Relaxed structures: R-3m NaTlO2(10-14) on Amm2 BaTiO3(010)

3 cells of NaTlO2(10-14) on 3 of BaTiO3(010), with [20-2-1] along [10-1]; the film is strained by +4.2% and −3.0% in the plane and −0.1% along its normal. The learned potential PET-MAD placed the film on the substrate, for up to three pairs of terminations. DFT then relaxed up to 6 Å on each side of the interface, with the rest of the substrate held and the rest of the film rigid, and the same atoms of each slab alone.

The interface (21 Ba, 30 Na, 123 O, 21 Ti and 30 Tl atoms), relaxed in r2SCAN+rVV10:
225
Lattice="3.9716 5.6833 0 -7.9432 5.6833 0 0 0 56" pbc="T T F"
O -5.959 7.101 6.617
O -1.988 7.101 6.617
O 1.984 7.101 6.617
Ba 0.003 0.006 7.676
Ba -3.968 5.689 7.676
Ba 0.003 5.689 7.676
O -3.977 3.015 7.774
O -0.005 3.015 7.774
O -3.977 8.698 7.774
Ti -1.976 2.628 7.859
Ti -5.948 8.311 7.859
Ti -1.976 8.311 7.859
O -5.961 4.432 9.16
O -1.989 4.432 9.16
O 1.982 4.432 9.16
O -1.985 1.513 9.279
O -5.957 7.196 9.279
O -1.985 7.196 9.279
O -0.003 0.065 10.609
Ti -5.951 5.599 10.605
Ti -1.98 5.599 10.605
Ti 1.992 5.599 10.605
O -3.975 5.748 10.609
O -0.003 5.748 10.609
Ba -3.969 2.854 10.659
Ba 0.003 2.854 10.659
Ba -3.969 8.537 10.659
O -5.957 4.354 12.023
O -1.986 4.354 12.023
O 1.986 4.354 12.023
O -1.986 1.513 12.069
O -5.957 7.196 12.069
O -1.986 7.196 12.069
Ba 0 0.007 13.463
Ti -1.986 2.783 13.463
O -3.972 2.919 13.463
O 0 2.919 13.463
Ba -3.972 5.691 13.463
Ba 0 5.691 13.463
Ti -5.957 8.466 13.463
Ti -1.986 8.466 13.463
O -3.972 8.603 13.463
O -1.986 1.513 14.857
O -5.957 4.354 14.903
O -1.986 4.354 14.903
O 1.986 4.354 14.903
O -5.957 7.196 14.857
O -1.986 7.196 14.857
O 0 0.078 16.297
Ba -3.972 2.849 16.297
Ba 0 2.849 16.297
Ti -5.957 5.625 16.297
Ti -1.986 5.625 16.297
Ti 1.986 5.625 16.297
O -3.972 5.761 16.297
O 0 5.761 16.297
Ba -3.972 8.532 16.297
O -1.986 1.513 17.738
O -5.957 4.354 17.691
O -1.986 4.354 17.691
O 1.986 4.354 17.691
O -5.957 7.196 17.738
O -1.986 7.196 17.738
Ba 0 0.007 19.131
Ti -1.986 2.783 19.131
O -3.972 2.919 19.131
O 0 2.919 19.131
Ba -3.972 5.691 19.131
Ba 0 5.691 19.131
Ti -5.957 8.466 19.131
Ti -1.986 8.466 19.131
O -3.972 8.603 19.131
O -1.984 1.489 20.514
O -5.968 7.201 20.507
O -1.985 7.212 20.515
O -5.963 4.349 20.56
O -1.993 4.346 20.606
O 1.986 4.338 20.601
Ba -0.026 2.895 21.888
Ti 2.035 5.629 21.949
Ba -3.932 8.515 21.945
O -0.023 0.056 21.959
Ba -3.978 2.866 21.982
Ti -5.932 5.585 21.95
O -4.018 5.762 22
O 0.01 5.754 21.992
Ti -1.946 5.675 22.067
O -1.929 1.524 23.308
O -6.06 7.197 23.319
O -5.97 4.357 23.35
O -1.967 4.401 23.448
O -1.965 7.145 23.368
O 2.003 4.421 23.459
Ti -6.02 8.432 24.606
Ti -1.951 2.666 24.712
O -4.021 8.638 24.723
Ba -0.012 5.809 24.832
O -3.826 2.95 24.882
O 0.042 3.126 24.901
Ba -4.064 5.649 24.86
Ba -7.899 5.672 24.907
Ti -2.148 8.523 24.975
O -1.887 1.426 25.978
O -5.89 7.266 25.99
O -2.088 7.033 26.157
O -2.01 9.825 26.166
Na 0.056 8.429 27.239
O 2.72 4.223 27.915
Tl -4.943 7.82 27.913
Na -6.722 5.123 28.03
O 0.077 6.045 27.986
O -1.858 3.676 28.112
Tl 0.417 3.896 28.091
O -4.279 5.804 28.094
Tl -2.09 5.894 28.075
Na 2.398 6.749 28.123
O 0.723 1.744 28.333
Tl -1.907 3.513 30.424
O 0.327 3.912 30.426
Na 2.761 4.451 30.42
Tl -4.496 5.474 30.436
O -2.256 5.868 30.364
Na 0.12 6.343 30.448
O -4.881 7.704 30.381
O -1.514 1.242 30.54
Tl 0.783 1.658 30.521
O -4.147 3.21 30.498
O -6.738 5.032 30.476
Na -2.547 8.272 30.576
Tl -1.554 1.159 32.816
O 0.695 1.538 32.761
Tl -4.202 3.054 32.816
O -1.953 3.433 32.761
Na 0.432 4.001 32.816
Tl -6.849 4.948 32.816
O -4.601 5.327 32.761
Na -2.216 5.895 32.816
Na -4.864 7.79 32.816
O 2.814 4.568 32.87
O 0.166 6.462 32.87
O -2.481 8.357 32.87
O 2.333 6.724 35.123
O -0.315 8.619 35.123
O -2.962 10.513 35.123
Na 0.746 1.609 35.178
Na -1.902 3.504 35.178
O 0.481 4.071 35.232
Tl 2.732 4.451 35.177
Na -4.549 5.398 35.178
O -2.167 5.965 35.232
Tl 0.084 6.345 35.177
O -4.815 7.86 35.232
Tl -2.563 8.24 35.177
Tl 0.399 3.954 37.539
O 2.647 4.333 37.485
Tl -2.249 5.848 37.539
O 0 6.227 37.485
Na 2.385 6.796 37.539
Tl -4.896 7.743 37.539
O -2.648 8.122 37.485
Na -0.263 8.69 37.539
Na -2.911 10.584 37.539
O 0.795 1.679 37.593
O -1.852 3.574 37.593
O -4.5 5.468 37.593
O 0.314 3.836 39.847
O -2.333 5.73 39.847
O -4.981 7.625 39.847
Tl 0.714 1.562 39.901
Tl -1.934 3.457 39.901
Na 2.699 4.404 39.901
Tl -4.582 5.351 39.901
Na 0.051 6.298 39.901
Na -2.596 8.193 39.901
O -1.538 1.182 39.955
O -4.186 3.077 39.955
O -6.833 4.971 39.955
O 0.629 1.444 42.208
O -2.019 3.339 42.208
O -4.666 5.233 42.208
Na 0.366 3.907 42.263
O 2.748 4.474 42.317
Na -2.282 5.801 42.263
O 0.101 6.369 42.317
Tl 2.352 6.748 42.262
Na -4.929 7.696 42.263
O -2.547 8.263 42.317
Tl -0.296 8.643 42.262
Tl -2.943 10.537 42.262
Na 0.681 1.516 44.624
Na -1.967 3.41 44.624
Tl 2.667 4.357 44.624
Na -4.615 5.304 44.624
Tl 0.019 6.251 44.624
O 2.267 6.631 44.57
Tl -2.629 8.146 44.624
O -0.38 8.525 44.57
O -3.028 10.419 44.57
O 0.415 3.977 44.678
O -2.232 5.872 44.678
O -4.88 7.766 44.678
O 2.586 4.238 46.948
O -0.062 6.133 46.948
O -2.71 8.027 46.948
O 0.733 1.606 46.994
O -1.914 3.501 46.994
Tl 0.331 3.861 46.984
O -4.562 5.395 46.994
Tl -2.316 5.756 46.984
Na 2.325 6.712 46.968
Tl -4.964 7.65 46.984
Na -0.322 8.606 46.968
Na -2.97 10.501 46.968
Tl 0.624 1.433 49.311
Tl -2.023 3.328 49.311
O 0.205 3.708 49.316
Tl -4.671 5.222 49.311
O -2.442 5.602 49.316
O -5.09 7.497 49.316
O -1.548 1.155 49.406
O -4.196 3.049 49.406
Na 2.67 4.361 49.377
O -6.843 4.944 49.406
Na 0.022 6.256 49.377
Na -2.626 8.15 49.377

The strained slab of R-3m NaTlO2(10-14) alone (30 Na, 60 O and 30 Tl atoms), relaxed in r2SCAN+rVV10:
120
Lattice="3.9716 5.6833 0 -7.9432 5.6833 0 0 0 34.56" pbc="T T F"
O 2.628 4.341 6.596
O -0.02 6.236 6.596
Na 2.394 6.798 6.622
O -2.668 8.13 6.596
Na -0.253 8.692 6.622
Na -2.902 10.585 6.622
O 0.913 1.763 6.681
O -1.734 3.658 6.681
Tl 0.472 4.051 6.687
O -4.382 5.552 6.681
Tl -2.176 5.946 6.687
Tl -4.824 7.84 6.687
O -1.483 1.244 9.048
Tl 0.768 1.619 9.013
O -4.13 3.138 9.048
Tl -1.879 3.514 9.013
O 0.362 3.873 8.994
Na 2.743 4.45 9.033
O -6.778 5.032 9.048
Tl -4.527 5.408 9.013
O -2.285 5.768 8.994
Na 0.095 6.345 9.033
O -4.933 7.662 8.994
Na -2.553 8.239 9.033
O 0.685 1.505 11.321
O -1.963 3.399 11.321
O -4.611 5.294 11.321
Tl -1.564 1.126 11.375
Tl -4.212 3.02 11.375
Na 0.422 3.967 11.376
O 2.804 4.534 11.429
Tl -6.859 4.914 11.375
Na -2.226 5.862 11.376
O 0.156 6.429 11.429
Na -4.874 7.756 11.376
O -2.491 8.323 11.429
Na 0.736 1.576 13.737
Na -1.911 3.47 13.737
Tl 2.722 4.417 13.737
Na -4.559 5.365 13.737
Tl 0.075 6.312 13.737
O 2.323 6.691 13.683
Tl -2.573 8.206 13.737
O -0.325 8.585 13.683
O -2.972 10.48 13.683
O 0.471 4.037 13.791
O -2.177 5.932 13.791
O -4.824 7.826 13.791
O 2.638 4.3 16.044
O -0.01 6.194 16.044
O -2.658 8.088 16.044
Tl 0.389 3.92 16.099
Tl -2.259 5.815 16.099
Na 2.375 6.762 16.099
Tl -4.906 7.709 16.099
Na -0.273 8.656 16.099
Na -2.921 10.551 16.099
O 0.786 1.646 16.153
O -1.862 3.54 16.153
O -4.51 5.435 16.153
O 0.305 3.803 18.406
O -2.343 5.697 18.406
O -4.991 7.591 18.406
O -1.548 1.149 18.515
Tl 0.704 1.529 18.46
O -4.195 3.043 18.515
Tl -1.944 3.423 18.46
Na 2.689 4.371 18.461
O -6.843 4.938 18.515
Tl -4.592 5.318 18.46
Na 0.042 6.265 18.461
Na -2.606 8.159 18.461
O 0.619 1.411 20.768
O -2.029 3.305 20.768
Na 0.356 3.873 20.822
O -4.676 5.2 20.768
Na -2.291 5.768 20.822
Tl 2.342 6.715 20.822
Na -4.939 7.662 20.822
Tl -0.305 8.609 20.822
Tl -2.953 10.504 20.822
O 2.739 4.441 20.876
O 0.091 6.335 20.876
O -2.557 8.229 20.876
O 2.258 6.597 23.13
O -0.39 8.492 23.13
O -3.038 10.386 23.13
Na 0.671 1.482 23.184
Na -1.977 3.376 23.184
O 0.405 3.944 23.238
Tl 2.657 4.324 23.184
Na -4.625 5.271 23.184
O -2.242 5.838 23.238
Tl 0.009 6.218 23.184
O -4.89 7.732 23.238
Tl -2.639 8.112 23.184
Tl 0.322 3.828 25.544
O 2.576 4.205 25.508
Tl -2.326 5.722 25.544
O -0.072 6.099 25.508
Na 2.316 6.678 25.527
Tl -4.974 7.617 25.544
O -2.72 7.994 25.508
Na -0.332 8.573 25.527
Na -2.98 10.467 25.527
O 0.724 1.573 25.553
O -1.924 3.467 25.553
O -4.572 5.362 25.553
Tl 0.615 1.4 27.871
Tl -2.033 3.294 27.871
O 0.195 3.674 27.876
Na 2.66 4.328 27.937
Tl -4.681 5.189 27.871
O -2.452 5.569 27.876
Na 0.012 6.222 27.937
O -5.1 7.463 27.876
Na -2.635 8.117 27.937
O -1.558 1.121 27.965
O -4.205 3.016 27.965
O -6.853 4.91 27.965
